Relaxed structures from a DFT study of interstitial H in amorphous In-Ga-Zn oxide (In:Ga:Zn = 3:1:1)

They can include metastable forms and reference structures, such as a clean host or a free molecule. Learned potentials proposed many of the starting structures, and made any amorphous part.

A periodic cell (Ga14HIn42O98Zn14, charge +1), relaxed in HSE06:
169
Lattice="12.9138 0 0 0 12.9138 0 0 0 12.9138" pbc="T T T"
In 4.989 7.369 0.035
In 4.764 10.675 0.094
O 3.784 12.519 0.139
Ga 5.09 0.875 0.408
O 11.294 1.818 0.35
O 4.036 2.49 0.438
O 8.699 9.682 0.443
Ga 9.422 1.447 0.46
O 1.126 5.93 0.614
In 1.981 2.41 0.69
O 11.691 8.365 0.672
O 11.324 4.849 1.034
Zn 2.366 9.047 0.995
In 0.039 12.706 0.982
O 8.569 6.056 1.122
O 6.468 11.749 1.118
O 6.002 5.136 1.214
Ga 2.808 5.848 1.305
O 1.085 10.807 1.266
O 6.224 8.349 1.518
O 11.345 11.256 1.644
Ga 11.831 3.031 1.707
In 12.455 6.64 1.748
O 3.628 7.407 1.7
O 6.066 1.509 1.784
Ga 12.527 9.678 1.761
O 1.832 0.608 2.001
O 3.824 10.178 1.96
O 0.701 3.166 2.089
In 5.168 3.464 2.138
In 7.489 10.034 2.143
O 8.948 1.125 2.183
O 1.023 8.319 2.183
O 3.195 4.372 2.277
Ga 7.315 0.221 2.444
In 7.07 6.565 2.591
In 2.71 11.76 2.56
O 12.072 0.727 2.721
In 9.774 4.989 2.764
O 8.396 11.648 3.038
In 4.671 8.607 3.127
O 10.84 3.284 3.217
In 10.305 12.554 3.199
O 8.328 8.423 3.341
O 11.036 6.562 3.482
O 11.956 9.29 3.498
O 0.824 6.067 3.644
O 7.955 5.029 3.654
In 0.834 0.904 3.887
In 1.92 4.14 3.907
Ga 1.442 7.83 3.916
O 6.047 10.012 3.954
O 5.349 3.293 4.119
O 5.793 7.111 4.087
In 10.219 8.467 4.148
O 1.143 11.616 4.131
O 6.686 0.578 4.241
O 3.18 7.939 4.435
O 3.819 12.37 4.362
O 2.445 2.114 4.505
Zn 4.439 1.656 4.674
O 10.817 11.114 4.763
Ga 12.615 10.477 4.875
O 9.96 0.864 4.971
Zn 6.82 4.264 5.024
In 5.845 11.785 5
Zn 8.162 1.456 5.106
In 12.198 5.639 5.145
O 0.232 3.748 5.193
In 11.224 2.551 5.263
O 0.71 8.786 5.313
In 7.334 8.897 5.299
O 10.476 4.568 5.6
In 4.372 6.621 5.581
O 2.988 4.859 5.657
O 12.87 1.207 5.838
In 2.393 11.531 5.876
O 9.245 8.292 5.965
O 8.063 3.126 6.131
O 7.661 10.97 6.105
Zn 1.413 2.479 6.24
In 9.7 11.841 6.321
O 5.738 5.242 6.4
O 5.066 1.876 6.537
O 5.855 8.12 6.584
O 0.168 11.102 6.573
O 0.317 6.467 6.725
O 2.895 9.788 6.747
Ga 1.66 8.376 6.884
O 4.959 11.735 6.915
In 4.333 3.856 7.147
Ga 9.535 4.347 7.168
Zn 1.848 5.331 7.25
O 8.301 0.446 7.29
O 3.06 7.139 7.263
O 2.141 12.825 7.427
In 6.964 2.175 7.647
O 2.671 2.547 7.621
O 10.683 2.779 7.615
Zn 6.79 6.614 7.592
In 4.733 9.627 7.586
O 10.862 0.015 7.716
In 0.045 0.081 7.738
O 8.245 5.372 7.943
Zn 9.472 8.681 7.909
O 10.316 10.392 7.866
In 3.94 0.705 7.956
Zn 12.317 9.966 8.016
In 6.938 11.883 8.012
O 0.663 8.569 8.42
Ga 9.758 1.329 8.459
O 10.82 5.162 8.545
O 3.25 4.883 8.712
In 12.513 6.608 8.722
O 6.394 10.084 8.714
O 5.88 0.589 8.838
O 5.701 3.387 8.774
O 0.548 4.535 8.785
Ga 11.851 3.585 8.977
Ga 3.733 6.714 9.023
O 8.049 7.906 9.021
O 8.4 2.375 9.182
O 10.901 7.85 9.156
O 0.105 1.89 9.29
O 5.587 6.526 9.264
O 12.59 11.514 9.321
O 4.168 8.714 9.406
In 2 3.058 9.525
In 9.324 6.335 9.6
In 10.467 11.62 9.622
Zn 6.484 4.87 9.79
H 8.053 10.652 9.791
O 8.272 11.589 9.901
O 3.471 1.442 10.093
In 6.3 8.542 10.1
O 10.381 0.747 10.185
O 2.331 7.062 10.191
In 5.561 1.978 10.375
In 2.454 9.143 10.527
Zn 9.178 3.146 10.732
O 11.201 3.472 10.79
O 8.21 4.938 10.774
O 2.204 11.294 10.771
O 12.522 6.28 10.954
Ga 0.383 11.113 10.981
O 10.517 10.056 11.051
In 12.072 1.423 11.219
In 11.605 8.247 11.296
O 0.5 9.308 11.337
Zn 2.7 0.135 11.395
O 2.113 3.729 11.541
O 5.841 3.776 11.454
In 1.539 5.748 11.495
O 10.011 6.845 11.632
O 6.178 10.248 11.581
O 6.152 0.687 11.834
O 6.719 7.321 11.812
In 7.354 11.908 11.91
Zn 4.056 4.023 12.002
Zn 11.185 5.142 11.971
O 12.152 12.159 12.008
O 1.067 1.098 12.266
O 3.599 8.991 12.362
O 3.631 5.819 12.501
O 8.664 2.912 12.615
O 9.118 12.672 12.624
In 7.45 4.611 12.71
In 8.556 7.745 12.777
In 10.298 10.967 12.846

A periodic cell (Ga14HIn42O98Zn14, charge -1), relaxed in r2SCAN:
169
Lattice="12.9138 0 0 0 12.9138 0 0 0 12.9138" pbc="T T T"
O 3.742 12.477 0.187
Ga 9.44 1.444 0.448
O 11.341 1.717 0.426
O 4.149 2.35 0.421
O 8.619 9.797 0.382
Ga 5.285 0.61 0.452
O 1.129 5.983 0.559
O 11.651 8.464 0.645
In 2.071 2.418 0.736
Zn 2.344 9.006 0.88
O 6.289 11.668 0.863
O 11.243 5.062 1.014
In 0.12 12.701 0.979
O 5.984 5.161 1.145
O 8.54 6.118 1.051
O 1.115 10.792 1.119
Ga 2.82 5.804 1.206
O 6.243 8.335 1.42
O 3.659 7.336 1.638
O 6.321 1.527 1.656
In 12.43 6.682 1.706
Ga 12.587 9.716 1.716
O 11.397 11.35 1.691
O 3.801 10.084 1.825
O 1.812 0.624 2.037
Ga 11.907 2.559 2.024
O 0.685 3.241 2.023
In 5.208 3.416 2.017
O 3.171 4.278 2.129
O 1.038 8.319 2.123
In 7.356 10.145 2.062
O 9.18 1.268 2.261
In 2.958 11.858 2.359
In 7.095 6.574 2.548
Ga 7.511 0.501 2.614
In 9.832 4.992 2.628
O 12.175 0.806 2.855
O 8.364 11.762 2.896
In 4.661 8.597 3.046
In 10.362 12.538 3.216
O 10.923 3.345 3.319
O 8.293 8.528 3.274
O 11.967 9.273 3.41
O 11 6.609 3.505
O 8.011 5.003 3.577
O 0.803 6.074 3.607
O 4.355 12.755 3.659
In 1.846 4.148 3.787
Ga 1.439 7.839 3.861
O 6.007 10.063 3.898
O 5.388 3.311 4.014
O 5.803 7.121 4.031
O 1.179 11.42 4.034
In 1.014 0.667 4.069
In 10.185 8.547 4.103
O 6.929 0.721 4.368
O 2.436 2.216 4.418
O 3.175 7.918 4.375
Zn 4.433 1.662 4.494
O 10.759 10.996 4.722
Ga 12.637 10.403 4.814
Zn 6.869 4.228 4.942
In 5.875 11.91 4.925
O 10.136 0.81 5.02
In 12.161 5.708 5.129
O 0.238 3.816 5.249
Zn 8.391 1.478 5.284
O 0.604 8.678 5.287
In 7.288 8.936 5.252
H 2.56 0.183 5.432
In 11.319 2.579 5.357
In 4.365 6.576 5.514
O 2.974 4.816 5.592
O 10.499 4.582 5.677
O 9.197 8.297 5.929
O 0.025 1.215 5.953
O 7.643 11.013 6.088
In 2.218 11.499 6.129
Zn 1.458 2.561 6.177
O 8.1 3.177 6.17
O 5.76 5.196 6.319
In 9.772 11.827 6.34
O 5.047 1.827 6.413
O 5.807 8.082 6.515
O 0.073 11.104 6.539
O 4.665 11.691 6.646
O 2.754 9.652 6.691
O 0.333 6.476 6.757
Ga 1.559 8.222 6.861
In 4.335 3.783 7.049
O 8.359 0.474 7.246
Ga 9.508 4.331 7.197
Zn 1.832 5.256 7.21
O 3.032 7.044 7.203
In 4.628 9.616 7.45
Zn 6.777 6.601 7.522
In 6.92 2.101 7.58
O 2.674 2.417 7.579
O 10.655 2.763 7.683
O 10.869 0.011 7.799
In 3.903 0.589 7.849
O 10.319 10.376 7.849
In 0.055 0.137 7.901
Zn 9.445 8.691 7.864
O 8.198 5.34 7.97
Zn 12.301 9.971 8.039
O 2.087 12.533 7.99
In 7.123 11.802 8.136
Ga 9.723 1.307 8.535
O 0.676 8.589 8.456
O 3.251 4.787 8.641
O 10.815 5.165 8.573
O 6.242 10.069 8.573
O 5.851 0.492 8.709
O 5.677 3.326 8.713
O 0.557 4.515 8.802
In 12.524 6.598 8.776
O 8.007 7.887 8.897
Ga 11.845 3.588 9.022
Ga 3.722 6.642 8.958
O 10.891 7.874 9.122
O 8.303 2.308 9.23
O 5.577 6.456 9.195
O 0.115 1.904 9.337
O 4.104 8.628 9.298
O 12.536 11.463 9.386
In 2.058 3.005 9.504
In 9.305 6.36 9.586
Zn 6.536 4.8 9.681
In 10.386 11.609 9.674
O 8.313 11.768 9.849
In 6.275 8.528 9.979
O 3.505 1.438 10.113
O 2.235 6.948 10.055
O 10.406 0.822 10.267
In 5.618 1.89 10.327
In 2.362 9.061 10.372
Zn 9.195 3.083 10.737
O 8.248 4.886 10.713
O 11.21 3.493 10.84
O 2.237 11.244 10.878
O 12.478 6.276 10.97
Ga 0.403 11.094 11.028
O 10.467 10.05 11.101
In 12.114 1.449 11.283
In 11.563 8.262 11.303
O 0.489 9.267 11.324
Zn 2.726 0.14 11.374
O 5.881 3.73 11.393
O 6.146 10.109 11.43
O 2.13 3.662 11.547
In 1.513 5.673 11.451
O 9.94 6.901 11.603
O 6.134 0.526 11.734
O 6.726 7.233 11.706
In 7.417 11.756 11.743
Zn 4.092 3.911 11.956
Zn 11.12 5.168 12.002
O 12.153 12.146 12.031
O 3.54 8.86 12.231
O 1.111 1.089 12.295
O 3.637 5.74 12.395
O 8.716 2.944 12.641
In 7.457 4.662 12.636
In 8.474 7.839 12.74
O 9.068 12.669 12.708
In 4.67 10.59 12.78
In 5.004 7.295 12.867
In 10.318 11.004 12.892

A periodic cell (Ga14HIn42O98Zn14, charge -1), relaxed in HSE06:
169
Lattice="12.9138 0 0 0 12.9138 0 0 0 12.9138" pbc="T T T"
O 3.765 12.471 0.196
Ga 9.437 1.419 0.423
O 11.322 1.728 0.401
O 8.674 9.7 0.447
Ga 5.277 0.633 0.455
O 4.114 2.364 0.455
O 1.136 5.975 0.556
O 11.675 8.432 0.635
In 2.047 2.388 0.726
Zn 2.347 9.042 0.934
O 6.331 11.677 0.872
O 11.239 5.079 1.007
O 8.515 6.089 1.038
In 0.122 12.652 0.974
O 1.094 10.756 1.146
O 5.998 5.112 1.156
Ga 2.817 5.823 1.229
O 6.225 8.337 1.442
O 3.622 7.381 1.632
O 6.3 1.527 1.669
In 12.444 6.667 1.696
Ga 12.554 9.69 1.733
O 11.379 11.331 1.674
O 3.819 10.105 1.868
O 1.802 0.588 2.026
Ga 11.909 2.538 2.003
O 0.692 3.214 2.015
In 5.184 3.418 2.043
In 7.382 10.113 2.065
O 9.166 1.228 2.224
O 3.177 4.321 2.175
O 1.009 8.305 2.153
In 2.99 11.878 2.376
In 7.09 6.553 2.546
Ga 7.5 0.469 2.591
In 9.84 4.972 2.617
O 12.17 0.787 2.817
O 8.37 11.738 2.881
In 4.665 8.583 3.068
In 10.353 12.539 3.212
O 10.925 3.328 3.291
O 8.271 8.486 3.316
O 11.907 9.275 3.433
O 11.019 6.563 3.504
O 8.04 5.02 3.583
O 0.813 6.054 3.618
O 4.374 12.746 3.67
In 1.855 4.126 3.799
O 5.699 6.994 3.944
Ga 1.438 7.821 3.876
O 6.026 10.038 3.914
In 0.989 0.665 4.045
O 5.399 3.292 4.02
In 10.175 8.442 4.094
O 1.145 11.447 4.054
O 6.94 0.688 4.348
O 2.427 2.176 4.409
O 3.169 7.924 4.391
Zn 4.448 1.654 4.518
O 10.794 11.082 4.73
Ga 12.609 10.414 4.817
Zn 6.869 4.239 4.942
In 5.893 11.895 4.908
O 10.123 0.845 5
In 12.179 5.66 5.124
O 0.242 3.776 5.226
Zn 8.367 1.472 5.299
In 11.322 2.563 5.343
O 0.623 8.7 5.283
In 7.346 8.998 5.29
H 2.688 0.114 5.439
In 4.355 6.557 5.499
O 2.969 4.802 5.602
O 10.52 4.551 5.679
O 0.037 1.188 5.941
O 9.232 8.308 5.934
O 7.697 11.027 6.065
In 2.145 11.505 6.142
Zn 1.475 2.522 6.17
O 8.085 3.179 6.181
O 5.744 5.199 6.327
In 9.772 11.833 6.343
O 5.049 1.851 6.437
O 5.835 8.085 6.451
O 0.067 11.09 6.553
O 0.319 6.456 6.735
O 2.792 9.699 6.696
O 4.858 11.71 6.726
Ga 1.587 8.263 6.85
In 4.333 3.799 7.074
O 8.331 0.488 7.24
Ga 9.512 4.317 7.192
Zn 1.836 5.279 7.21
O 3.042 7.073 7.195
In 4.668 9.607 7.432
Zn 6.776 6.6 7.518
In 6.922 2.127 7.611
O 2.68 2.436 7.592
O 10.668 2.763 7.687
O 10.859 0.02 7.776
In 3.907 0.595 7.82
In 0.036 0.143 7.914
Zn 9.446 8.694 7.886
O 10.312 10.384 7.854
O 8.223 5.357 7.951
O 2.08 12.571 7.976
Zn 12.29 9.96 8.051
In 7.05 11.829 8.086
O 0.658 8.558 8.417
Ga 9.724 1.307 8.526
O 6.323 10.021 8.511
O 3.243 4.821 8.639
O 10.812 5.162 8.58
O 5.827 0.53 8.737
O 5.675 3.348 8.728
In 12.502 6.596 8.742
O 0.55 4.511 8.795
O 8.017 7.878 8.925
Ga 11.843 3.588 9.025
Ga 3.727 6.675 8.954
O 10.891 7.867 9.127
O 8.334 2.337 9.207
O 5.574 6.488 9.185
O 0.112 1.901 9.348
O 4.119 8.68 9.292
O 12.508 11.474 9.375
In 2.041 3.017 9.503
In 9.3 6.348 9.58
Zn 6.493 4.831 9.723
In 10.355 11.603 9.661
O 8.284 11.808 9.789
In 6.291 8.568 9.981
O 3.47 1.456 10.132
O 2.308 6.994 10.116
O 10.415 0.798 10.246
In 5.547 1.918 10.328
In 2.412 9.096 10.424
Zn 9.187 3.117 10.725
O 8.213 4.912 10.738
O 11.204 3.487 10.834
O 12.501 6.285 10.944
O 2.202 11.252 10.861
Ga 0.373 11.085 11.006
O 10.475 10.06 11.1
In 12.1 1.432 11.279
In 11.567 8.26 11.289
O 0.485 9.264 11.274
Zn 2.713 0.128 11.378
O 5.85 3.732 11.402
O 6.142 10.192 11.397
O 2.124 3.695 11.53
In 1.526 5.702 11.451
O 9.955 6.894 11.585
O 6.119 0.584 11.74
O 6.691 7.317 11.713
In 7.391 11.84 11.667
Zn 4.071 3.931 11.997
Zn 11.148 5.175 11.988
O 12.156 12.14 12.035
O 1.095 1.083 12.298
O 3.567 8.916 12.267
O 3.65 5.76 12.434
O 8.694 2.909 12.619
In 7.444 4.6 12.658
In 8.481 7.788 12.722
O 9.058 12.648 12.666
In 4.732 10.598 12.838
In 4.985 7.331 12.879
In 10.284 10.982 12.895

A periodic cell (Ga14HIn42O98Zn14, charge -1), relaxed in r2SCAN:
169
Lattice="12.9138 0 0 0 12.9138 0 0 0 12.9138" pbc="T T T"
In 10.312 11.123 0
O 8.984 12.747 0.075
Ga 5 0.836 0.236
O 3.681 12.446 0.225
O 4.03 2.462 0.321
O 11.067 1.939 0.5
O 8.713 9.792 0.477
Ga 9.238 1.582 0.642
O 1.18 5.96 0.592
O 11.792 8.512 0.674
In 1.994 2.549 0.819
O 11.282 5.157 1.023
O 8.559 6.156 1.024
Zn 2.423 8.839 0.95
In 0.082 12.771 0.992
O 6.398 11.691 1.115
O 5.974 5.166 1.153
Ga 2.874 5.729 1.23
O 1.121 10.919 1.306
O 6.274 8.277 1.462
O 6.076 1.471 1.57
O 3.678 7.272 1.705
O 11.386 11.352 1.738
In 12.511 6.713 1.756
Ga 12.61 9.787 1.815
O 3.833 10.061 1.772
Ga 11.825 2.641 2.036
In 5.204 3.403 1.983
O 1.831 0.682 2.087
In 7.415 10.033 2.132
O 0.616 3.262 2.223
O 3.126 4.193 2.173
O 1.067 8.368 2.197
Ga 7.206 0.14 2.337
In 2.92 11.845 2.251
O 8.781 1.298 2.427
In 9.838 5.099 2.603
In 7.09 6.558 2.554
O 12.057 0.838 2.796
O 8.378 11.663 3
In 4.689 8.605 3.062
In 10.28 12.516 3.238
O 10.766 3.357 3.323
O 8.327 8.46 3.368
O 11.054 6.647 3.543
O 12.014 9.342 3.523
O 8.015 5.001 3.552
O 0.856 6.094 3.664
In 1.853 4.093 3.897
Ga 1.465 7.866 3.932
O 6.021 10.031 3.925
In 0.884 0.757 4
O 5.326 3.288 3.988
O 5.778 7.078 4.039
O 6.614 0.623 4.111
O 3.87 12.419 4.108
In 10.232 8.579 4.167
O 1.09 11.564 4.332
Zn 8.265 1.742 4.41
O 3.204 8.004 4.425
Zn 4.434 1.597 4.494
O 2.414 2.096 4.552
O 10.712 11.058 4.792
Zn 6.814 4.261 4.899
O 9.958 0.885 4.973
Ga 12.59 10.428 5.014
In 5.902 11.847 5.017
In 12.221 5.733 5.174
O 0.197 3.794 5.305
In 7.361 8.982 5.31
In 11.187 2.606 5.351
O 0.675 8.723 5.362
In 4.355 6.569 5.503
O 2.974 4.816 5.605
O 10.511 4.649 5.707
In 2.675 11.512 5.761
O 12.793 1.193 5.876
O 8.013 3.02 5.852
O 9.284 8.365 6.011
O 7.526 11.016 6.134
Zn 1.346 2.452 6.269
O 5.748 5.196 6.299
O 4.961 1.747 6.377
In 9.738 12.025 6.352
O 5.899 8.127 6.567
O 4.64 11.675 6.693
O 0.395 6.513 6.797
O 2.819 9.731 6.752
O 12.623 10.903 6.787
Ga 1.686 8.268 6.89
In 4.337 3.744 7.04
O 3.117 7.038 7.21
In 6.925 1.95 7.278
Ga 9.665 4.534 7.295
Zn 1.872 5.258 7.273
O 8.406 0.466 7.411
O 2.066 12.713 7.353
Zn 6.757 6.571 7.473
In 4.703 9.613 7.523
O 2.64 2.476 7.589
In 0.016 12.843 7.733
O 10.57 2.919 7.825
O 10.884 0.141 7.859
In 3.924 0.609 7.949
Zn 9.525 8.858 7.906
O 8.212 5.367 7.95
O 9.493 10.756 8.051
In 7.388 11.674 8.327
Zn 12.397 9.798 8.356
O 5.793 3.23 8.533
O 5.937 0.409 8.621
Ga 9.662 1.397 8.592
O 3.316 4.762 8.649
O 10.857 5.391 8.631
O 0.989 8.56 8.591
In 12.625 6.694 8.821
O 0.566 4.611 8.883
O 6.079 10.242 8.896
Ga 3.834 6.57 8.971
O 8.098 7.999 8.982
O 11.192 8.297 8.957
Ga 11.881 3.653 9.11
O 5.705 6.378 9.186
O 4.222 8.486 9.305
O 0.047 2.001 9.408
O 8.164 2.319 9.355
O 12.488 11.487 9.417
In 2.022 2.924 9.53
Zn 6.658 4.678 9.527
In 9.275 6.435 9.633
In 10.354 11.732 9.77
O 3.436 1.289 9.991
H 4.498 10.925 10.04
O 2.379 6.874 10.118
In 6.322 8.487 10.053
In 6.159 1.82 10.187
O 8.294 11.95 10.197
O 10.314 0.995 10.342
In 2.441 8.98 10.34
O 3.676 10.979 10.573
O 8.319 4.903 10.691
Zn 9.22 3.07 10.834
O 11.181 3.668 10.895
O 12.56 6.482 11.009
Ga 0.554 11.491 11.035
Zn 2.629 12.746 10.989
O 10.461 10.102 11.147
O 5.917 3.678 11.265
O 0.673 9.6 11.298
In 12.001 1.6 11.382
In 11.738 8.474 11.382
O 2.137 3.664 11.509
In 1.545 5.658 11.47
O 10.036 7.068 11.531
O 6.003 0.43 11.689
O 6.284 9.934 11.72
Zn 4.112 3.872 11.759
O 6.777 7.122 11.755
Zn 11.139 5.351 12.011
In 7.382 11.74 12.008
O 12.029 12.266 12.06
O 3.518 8.742 12.266
O 3.697 5.665 12.44
O 0.77 1.395 12.575
In 7.38 4.77 12.553
O 8.488 2.965 12.665
In 8.519 7.885 12.723
In 4.572 10.592 12.652
In 5.028 7.263 12.904

A periodic cell (Ga14HIn42O98Zn14, charge -1), relaxed in HSE06:
169
Lattice="12.9138 0 0 0 12.9138 0 0 0 12.9138" pbc="T T T"
In 10.294 11.111 0.011
O 8.981 12.733 0.05
Ga 4.993 0.838 0.235
O 4.007 2.451 0.334
O 3.712 12.428 0.283
O 11.04 1.954 0.494
O 8.74 9.731 0.499
Ga 9.226 1.566 0.632
O 1.199 5.961 0.58
O 11.817 8.499 0.674
In 1.988 2.517 0.838
O 11.277 5.203 1.025
O 8.533 6.134 1.01
Zn 2.414 8.867 0.989
In 0.094 12.735 0.989
O 6.434 11.67 1.115
O 5.986 5.109 1.168
Ga 2.889 5.729 1.228
O 1.12 10.889 1.339
O 6.277 8.263 1.474
O 6.071 1.459 1.563
In 12.538 6.704 1.746
O 3.662 7.289 1.693
O 11.383 11.341 1.731
Ga 12.584 9.773 1.839
O 3.847 10.056 1.799
Ga 11.832 2.612 2.024
In 5.187 3.377 1.985
O 1.821 0.649 2.091
In 7.439 10.01 2.133
O 0.615 3.248 2.212
O 3.121 4.195 2.176
O 1.039 8.359 2.225
Ga 7.206 0.11 2.325
In 2.928 11.831 2.267
O 8.77 1.271 2.407
In 7.075 6.532 2.545
In 9.844 5.09 2.586
O 12.057 0.821 2.778
O 8.404 11.64 2.985
In 4.701 8.584 3.071
In 10.285 12.514 3.242
O 10.774 3.358 3.296
O 8.316 8.441 3.405
O 11.946 9.354 3.547
O 8.047 5.032 3.564
O 11.071 6.603 3.558
O 0.863 6.077 3.662
In 1.853 4.075 3.888
Ga 1.47 7.843 3.94
O 6.038 10.007 3.935
In 0.873 0.73 3.991
O 5.322 3.26 3.973
O 5.691 6.968 3.969
O 6.602 0.576 4.088
O 3.855 12.393 4.117
In 10.227 8.468 4.166
Zn 8.231 1.72 4.391
O 3.204 7.999 4.423
O 1.09 11.557 4.35
Zn 4.416 1.595 4.508
O 2.396 2.075 4.527
O 10.784 11.18 4.83
Zn 6.799 4.26 4.874
O 9.941 0.922 4.954
Ga 12.58 10.429 5.017
In 5.879 11.827 5.005
In 12.244 5.698 5.173
In 11.191 2.602 5.307
O 0.197 3.771 5.272
In 7.417 9.055 5.341
O 0.678 8.709 5.353
In 4.324 6.53 5.47
O 2.96 4.799 5.6
O 10.544 4.616 5.742
O 12.784 1.185 5.847
O 7.95 2.989 5.817
In 2.673 11.504 5.768
O 9.322 8.417 6.023
O 7.534 11.069 6.127
Zn 1.351 2.423 6.246
O 5.721 5.186 6.285
O 4.94 1.76 6.39
In 9.734 12.081 6.355
O 5.945 8.141 6.521
O 2.841 9.727 6.74
O 4.638 11.671 6.686
O 0.38 6.496 6.792
O 12.687 10.854 6.797
Ga 1.7 8.276 6.876
In 4.331 3.75 7.06
O 3.129 7.042 7.19
In 6.916 1.954 7.27
Ga 9.715 4.569 7.34
Zn 1.873 5.267 7.279
O 2.062 12.742 7.322
O 8.413 0.498 7.438
Zn 6.736 6.542 7.426
In 4.723 9.595 7.495
O 2.616 2.511 7.591
In 0.005 12.787 7.67
O 10.904 0.183 7.823
In 3.921 0.625 7.936
O 10.566 2.959 7.91
O 8.239 5.408 7.934
Zn 9.547 8.893 7.941
O 9.497 10.799 8.042
In 7.391 11.7 8.327
Zn 12.444 9.789 8.389
O 5.811 3.235 8.528
O 5.936 0.427 8.613
Ga 9.681 1.411 8.615
O 3.324 4.786 8.643
O 1.021 8.524 8.585
O 10.85 5.435 8.673
In 12.615 6.708 8.815
O 6.106 10.236 8.843
O 0.558 4.646 8.904
Ga 3.846 6.592 8.957
O 11.219 8.322 8.968
O 8.14 8.053 9.05
Ga 11.888 3.673 9.163
O 5.716 6.404 9.153
O 4.233 8.51 9.288
O 8.177 2.316 9.398
O 12.466 11.502 9.399
O 0.045 2.063 9.488
In 2.009 2.932 9.531
Zn 6.618 4.699 9.549
In 9.243 6.445 9.65
In 10.345 11.73 9.774
O 3.405 1.285 9.943
In 6.332 8.524 10.042
H 4.487 10.92 10.047
In 6.199 1.825 10.179
O 2.449 6.889 10.166
O 8.287 11.938 10.194
O 10.344 0.951 10.333
In 2.459 8.982 10.348
O 3.67 10.978 10.573
O 8.273 4.937 10.713
Zn 9.211 3.12 10.843
O 11.152 3.686 10.924
Zn 2.597 12.731 10.89
O 12.58 6.505 11.008
Ga 0.525 11.491 11.019
O 0.667 9.603 11.25
O 10.483 10.119 11.159
O 5.906 3.662 11.262
In 11.988 1.597 11.402
In 11.74 8.481 11.388
O 2.146 3.686 11.49
In 1.554 5.669 11.461
O 10.038 7.078 11.528
O 5.986 0.45 11.679
O 6.74 7.185 11.748
O 6.261 9.987 11.699
Zn 4.107 3.875 11.779
Zn 11.149 5.38 12.011
In 7.361 11.77 11.992
O 12.032 12.254 12.078
O 3.51 8.773 12.283
O 3.728 5.671 12.459
O 0.732 1.403 12.617
In 7.359 4.727 12.571
O 8.469 2.947 12.662
In 8.507 7.851 12.714
In 4.568 10.599 12.667
In 5.007 7.302 12.9
